Relaxed structures: Fm-3m TiN(100) on R-3 CaPtF6(01-12)

10 cells of TiN(100) on 3 of CaPtF6(01-12), with [011] along [01-1-1]; the film is strained by +1.6% and −3.5% in the plane and +0.5% along its normal. The learned potential PET-MAD placed the film on the substrate, for up to three pairs of terminations. DFT then relaxed up to 6 Å on each side of the interface, with the rest of the substrate held and the rest of the film rigid, and the same atoms of each slab alone.

The interface (15 Ca, 90 F, 60 N, 15 Pt and 60 Ti atoms), relaxed in r2SCAN+rVV10:
240
Lattice="0 5.7775 0 -15.2027 0 0 0 0 44.8" pbc="T T F"
F -11.739 0.218 6.917
F -6.671 0.218 6.917
F -1.604 0.218 6.917
F -13.318 3.914 7.935
F -8.251 3.914 7.935
F -3.183 3.914 7.935
F -14.137 0.809 7.986
F -9.07 0.809 7.986
F -4.002 0.809 7.986
Pt -12.578 5.602 8.581
Pt -7.51 5.602 8.581
Pt -2.443 5.602 8.581
Ca -15.062 2.684 8.709
Ca -9.995 2.684 8.709
Ca -4.927 2.684 8.709
F -11.855 1.51 9.225
F -6.787 1.51 9.225
F -1.72 1.51 9.225
F -11.02 4.605 9.163
F -5.953 4.605 9.163
F -0.885 4.605 9.163
F -13.42 5.184 10.32
F -8.353 5.184 10.32
F -3.285 5.184 10.32
F -14.318 2.327 10.743
F -9.25 2.327 10.743
F -4.182 2.327 10.743
F -10.844 0.303 11.816
F -5.777 0.303 11.816
F -0.709 0.303 11.816
F -11.681 2.965 11.776
F -6.614 2.965 11.776
F -1.546 2.965 11.776
Pt -10.135 1.999 12.442
Pt -5.067 1.999 12.442
Pt 0 1.999 12.442
Ca -12.669 4.888 12.442
Ca -7.601 4.888 12.442
Ca -2.534 4.888 12.442
F -13.639 1.044 13.101
F -8.571 1.044 13.101
F -3.504 1.044 13.101
F -14.494 3.704 13.061
F -9.427 3.704 13.061
F -4.359 3.704 13.061
F -10.991 1.666 14.159
F -5.923 1.666 14.159
F -0.856 1.666 14.159
F -11.813 4.555 14.509
F -6.746 4.555 14.509
F -1.678 4.555 14.509
F -13.377 2.516 15.608
F -8.31 2.516 15.608
F -3.242 2.516 15.608
F -14.233 5.176 15.567
F -9.165 5.176 15.567
F -4.098 5.176 15.567
Ca -10.135 1.333 16.227
Ca -5.067 1.333 16.227
Ca 0 1.333 16.227
Pt -12.669 4.221 16.227
Pt -7.601 4.221 16.227
Pt -2.534 4.221 16.227
F -11.961 0.149 16.845
F -6.893 0.149 16.845
F -1.825 0.149 16.845
F -11.105 3.267 16.886
F -6.037 3.267 16.886
F -0.97 3.267 16.886
F -13.525 3.888 17.944
F -8.457 3.888 17.944
F -3.389 3.888 17.944
F -14.347 1 18.294
F -9.279 1 18.294
F -4.212 1 18.294
F -11.699 1.621 19.352
F -6.631 1.621 19.352
F -1.564 1.621 19.352
F -10.843 4.739 19.392
F -5.776 4.739 19.392
F -0.708 4.739 19.392
Pt -10.156 0.677 19.976
Pt -5.071 0.652 20.003
Pt -0.001 0.68 19.971
Ca -7.59 3.535 20.007
Ca -2.466 3.52 20.022
Ca -12.507 3.529 20.337
F -14.48 2.39 20.506
F -9.438 2.404 20.505
F -4.362 2.353 20.636
F -8.626 5.409 20.609
F -13.698 5.433 20.653
F -3.574 5.402 20.674
F -0.894 0.514 21.677
F -11.128 0.566 21.657
F -5.857 0.25 21.753
F -1.718 3.485 22.089
F -11.198 3.729 22.154
F -6.751 3.295 22.35
F -8.667 1.014 22.669
F -13.806 3.268 22.81
Ca -0.271 4.755 23.12
F -2.889 0.063 23.154
F -13.623 0.426 23.195
Ca -4.907 4.727 23.375
Ca -10.365 5.221 23.405
F -4.119 2.549 23.565
Pt -7.655 2.225 23.77
Pt -12.845 2.028 23.968
Pt -2.469 1.69 24.157
F -0.719 0.828 24.841
F -5.897 0.461 25.049
F -11.77 0.678 25.02
F -2.181 3.439 24.967
F -6.397 3.508 24.954
F -12.066 3.671 24.967
F -8.836 1.084 25.065
F -14.986 3.823 25.11
F -9.278 4.014 25.078
F -3.442 5.231 25.354
Ti -3.083 0.834 26.819
Ti -3.006 3.783 26.794
Ti -6.089 0.765 26.894
Ti -15.165 3.724 26.948
Ti -9.148 3.766 26.939
Ti -12.162 0.829 27.009
Ti -0.04 0.834 26.976
Ti -9.103 0.875 27.017
N -13.69 2.274 27.047
N -4.553 2.266 26.967
Ti -12.156 3.719 26.974
Ti -6.123 3.667 26.991
N -13.677 5.186 27.043
N -10.636 2.291 27.069
N -7.605 2.273 27.092
N -1.545 2.266 27.096
N -10.645 5.181 27.088
N -7.612 5.161 27.079
N -1.506 5.161 27.087
N -4.678 5.131 27.216
N -3.053 0.828 29.05
N -12.169 0.836 29.088
N -9.127 0.834 29.105
N -6.089 0.832 29.098
N -0.012 0.831 29.063
Ti -13.694 2.279 29.137
Ti -10.644 2.288 29.145
Ti -4.546 2.266 29.12
Ti -1.543 2.273 29.127
N -12.17 3.725 29.087
N -9.126 3.726 29.098
N -6.092 3.703 29.101
N -3.053 3.716 29.055
N -0.01 3.722 29.092
Ti -13.693 5.17 29.134
Ti -10.643 5.167 29.147
Ti -1.549 5.159 29.126
Ti -7.607 2.272 29.156
Ti -7.602 5.164 29.154
Ti -4.578 5.154 29.152
Ti -12.172 0.835 31.21
Ti -9.124 0.834 31.217
Ti -6.083 0.833 31.231
Ti -3.049 0.832 31.228
Ti -0.014 0.832 31.204
Ti -12.173 3.72 31.21
Ti -9.127 3.721 31.226
Ti -6.084 3.711 31.22
Ti -3.042 3.716 31.233
Ti -0.008 3.719 31.216
N -13.691 2.277 31.267
N -10.649 2.279 31.273
N -7.606 2.274 31.274
N -4.563 2.273 31.258
N -1.53 2.276 31.262
N -13.691 5.164 31.265
N -10.649 5.166 31.272
N -7.606 5.164 31.277
N -4.564 5.163 31.276
N -1.528 5.164 31.263
N -12.167 0.83 33.352
N -9.127 0.83 33.352
N -6.086 0.83 33.352
N -3.046 0.83 33.352
N -0.005 0.83 33.352
Ti -13.69 2.276 33.381
Ti -10.649 2.276 33.381
Ti -7.609 2.276 33.381
Ti -4.568 2.276 33.381
Ti -1.528 2.276 33.381
N -12.167 3.719 33.352
N -9.127 3.719 33.352
N -6.086 3.719 33.352
N -3.046 3.719 33.352
N -0.005 3.719 33.352
Ti -13.69 5.165 33.381
Ti -10.649 5.165 33.381
Ti -7.609 5.165 33.381
Ti -4.568 5.165 33.381
Ti -1.528 5.165 33.381
Ti -12.169 0.83 35.468
Ti -9.129 0.83 35.468
Ti -6.088 0.83 35.468
Ti -3.048 0.83 35.468
Ti -0.007 0.83 35.468
N -13.687 2.275 35.488
N -10.647 2.275 35.488
N -7.606 2.275 35.488
N -4.566 2.275 35.488
N -1.525 2.275 35.488
Ti -12.169 3.719 35.468
Ti -9.129 3.719 35.468
Ti -6.088 3.719 35.468
Ti -3.048 3.719 35.468
Ti -0.007 3.719 35.468
N -13.687 5.163 35.488
N -10.647 5.163 35.488
N -7.606 5.163 35.488
N -4.566 5.163 35.488
N -1.525 5.163 35.488
Ti -13.687 2.274 37.477
Ti -10.647 2.274 37.477
Ti -7.606 2.274 37.477
Ti -4.566 2.274 37.477
Ti -1.525 2.274 37.477
Ti -13.687 5.163 37.477
Ti -10.647 5.163 37.477
Ti -7.606 5.163 37.477
Ti -4.566 5.163 37.477
Ti -1.525 5.163 37.477
N -12.165 0.832 37.668
N -9.125 0.832 37.668
N -6.084 0.832 37.668
N -3.044 0.832 37.668
N -0.003 0.832 37.668
N -12.165 3.72 37.668
N -9.125 3.72 37.668
N -6.084 3.72 37.668
N -3.044 3.72 37.668
N -0.003 3.72 37.668

The strained slab of Fm-3m TiN(100) alone (60 N and 60 Ti atoms), relaxed in r2SCAN+rVV10:
120
Lattice="0 5.7775 0 -15.2027 0 0 0 0 24" pbc="T T F"
N -13.345 2.228 6.658
N -10.305 2.228 6.658
N -7.264 2.228 6.658
N -4.224 2.228 6.658
N -1.183 2.228 6.658
N -13.345 5.117 6.658
N -10.305 5.117 6.658
N -7.264 5.117 6.658
N -4.223 5.117 6.658
N -1.183 5.117 6.658
Ti -14.865 0.784 6.838
Ti -11.825 0.784 6.838
Ti -8.784 0.784 6.838
Ti -5.744 0.784 6.838
Ti -2.703 0.784 6.838
Ti -14.866 3.672 6.838
Ti -11.825 3.672 6.838
Ti -8.784 3.672 6.838
Ti -5.744 3.672 6.838
Ti -2.703 3.672 6.838
N -14.865 0.784 8.814
N -11.825 0.784 8.814
N -8.784 0.784 8.814
N -5.744 0.784 8.814
N -2.703 0.784 8.814
N -14.865 3.672 8.814
N -11.825 3.672 8.814
N -8.784 3.672 8.814
N -5.744 3.673 8.814
N -2.703 3.673 8.814
Ti -13.345 2.228 8.857
Ti -10.305 2.228 8.857
Ti -7.264 2.228 8.857
Ti -4.223 2.228 8.857
Ti -1.183 2.228 8.857
Ti -13.345 5.117 8.857
Ti -10.304 5.117 8.857
Ti -7.264 5.117 8.857
Ti -4.223 5.117 8.857
Ti -1.183 5.117 8.857
Ti -14.865 0.784 10.905
Ti -11.824 0.784 10.905
Ti -8.784 0.784 10.905
Ti -5.744 0.784 10.905
Ti -2.702 0.784 10.905
Ti -14.865 3.673 10.905
Ti -11.824 3.673 10.905
Ti -8.784 3.673 10.905
Ti -5.743 3.673 10.905
Ti -2.703 3.673 10.905
N -13.345 2.228 10.97
N -10.304 2.228 10.97
N -7.264 2.228 10.97
N -4.223 2.228 10.97
N -1.182 2.228 10.97
N -13.344 5.117 10.97
N -10.304 5.117 10.97
N -7.263 5.117 10.97
N -4.223 5.117 10.97
N -1.182 5.117 10.97
N -14.864 0.784 13.047
N -11.823 0.784 13.047
N -8.783 0.784 13.047
N -5.742 0.784 13.047
N -2.702 0.784 13.047
N -14.864 3.672 13.047
N -11.823 3.672 13.047
N -8.783 3.672 13.047
N -5.742 3.672 13.047
N -2.702 3.672 13.047
Ti -13.346 2.229 13.077
Ti -10.305 2.229 13.077
Ti -7.264 2.229 13.077
Ti -4.224 2.229 13.077
Ti -1.183 2.229 13.077
Ti -13.346 5.118 13.077
Ti -10.305 5.118 13.077
Ti -7.264 5.118 13.077
Ti -4.224 5.118 13.077
Ti -1.183 5.118 13.077
Ti -14.866 0.783 15.163
Ti -11.825 0.783 15.163
Ti -8.785 0.783 15.163
Ti -5.744 0.783 15.163
Ti -2.704 0.783 15.163
N -13.343 2.228 15.183
N -10.303 2.228 15.183
N -7.262 2.228 15.183
N -4.222 2.228 15.183
N -1.181 2.228 15.183
Ti -14.866 3.672 15.163
Ti -11.825 3.672 15.163
Ti -8.785 3.672 15.163
Ti -5.744 3.672 15.163
Ti -2.704 3.672 15.163
N -13.343 5.116 15.183
N -10.303 5.116 15.183
N -7.262 5.116 15.183
N -4.222 5.116 15.183
N -1.181 5.116 15.183
Ti -13.343 2.227 17.172
Ti -10.303 2.227 17.172
Ti -7.262 2.227 17.172
Ti -4.221 2.227 17.172
Ti -1.181 2.227 17.172
Ti -13.343 5.116 17.172
Ti -10.303 5.116 17.172
Ti -7.262 5.116 17.172
Ti -4.221 5.116 17.172
Ti -1.181 5.116 17.172
N -14.862 0.785 17.363
N -11.821 0.785 17.363
N -8.781 0.785 17.363
N -5.74 0.785 17.363
N -2.7 0.785 17.363
N -14.862 3.673 17.363
N -11.821 3.673 17.363
N -8.781 3.673 17.363
N -5.74 3.673 17.363
N -2.7 3.673 17.363
